Relaxed point defects in FeNi4Pt4 (I4/mmm)

Each is one defect in a periodic cell, named by the atoms that it adds and removes. Nearby atoms may have rearranged, and its site needn't be the most stable one. Unless it was free, the lattice is the bulk crystal's, which may come from another functional.

One Fe vacancy (Fe7Ni32Pt32, net moment 62.3 μB), relaxed in r2SCAN:
71
Lattice="-7.8679 0 7.55 0 7.8679 7.55 -15.7358 15.7358 15.0999" pbc="T T T"
Ni -1.253 1.253 1.907
Ni -2.666 2.666 3.787
Fe -3.934 3.934 5.675
Pt -7.868 2.378 7.55
Ni -5.228 2.64 7.55
Ni -5.198 5.198 7.55
Ni -2.64 5.228 7.55
Pt -7.868 5.324 7.55
Fe -7.868 7.868 7.55
Pt -5.324 7.868 7.55
Pt -2.378 7.868 7.55
Pt -9.282 3.913 9.429
Pt -6.454 3.913 9.429
Pt -3.913 6.454 9.429
Ni -9.142 6.594 9.425
Ni -6.594 6.594 9.425
Ni -9.142 9.142 9.425
Ni -6.594 9.142 9.425
Pt -3.913 9.282 9.429
Ni -10.534 5.202 11.313
Pt -7.868 5.349 11.309
Pt -10.387 7.868 11.309
Fe -7.868 7.868 11.311
Pt -5.349 7.868 11.309
Pt -7.868 10.387 11.309
Ni -10.534 10.534 11.313
Ni -5.202 10.534 11.313
Pt -11.781 6.454 13.221
Ni -9.121 6.615 13.193
Ni -9.121 9.121 13.193
Ni -6.615 9.121 13.193
Pt -11.781 9.282 13.221
Fe -11.802 11.802 13.225
Pt -9.282 11.781 13.221
Pt -6.454 11.781 13.221
Pt -15.736 10.412 15.1
Ni -13.066 10.538 15.1
Ni -10.508 10.508 15.1
Ni -13.096 13.096 15.1
Ni -10.538 13.066 15.1
Pt -15.736 13.358 15.1
Pt -13.358 15.736 15.1
Pt -10.412 15.736 15.1
Pt -17.15 11.823 16.979
Pt -14.322 11.823 16.979
Fe -11.802 11.802 16.975
Pt -11.823 14.322 16.979
Ni -16.989 14.483 17.007
Ni -14.483 14.483 17.007
Ni -14.483 16.989 17.007
Pt -11.823 17.15 16.979
Ni -18.402 13.069 18.887
Ni -13.069 13.069 18.887
Pt -15.736 13.217 18.891
Pt -18.255 15.736 18.891
Fe -15.736 15.736 18.889
Pt -13.217 15.736 18.891
Pt -15.736 18.255 18.891
Ni -13.069 18.402 18.887
Pt -19.691 14.322 20.771
Ni -17.01 14.462 20.775
Ni -14.462 14.462 20.775
Ni -17.01 17.01 20.775
Ni -14.462 17.01 20.775
Pt -19.691 17.15 20.771
Pt -17.15 19.691 20.771
Pt -14.322 19.691 20.771
Ni -18.406 18.406 22.65
Fe -19.67 19.67 24.525
Ni -20.937 20.937 26.413
Ni -22.351 22.351 28.293
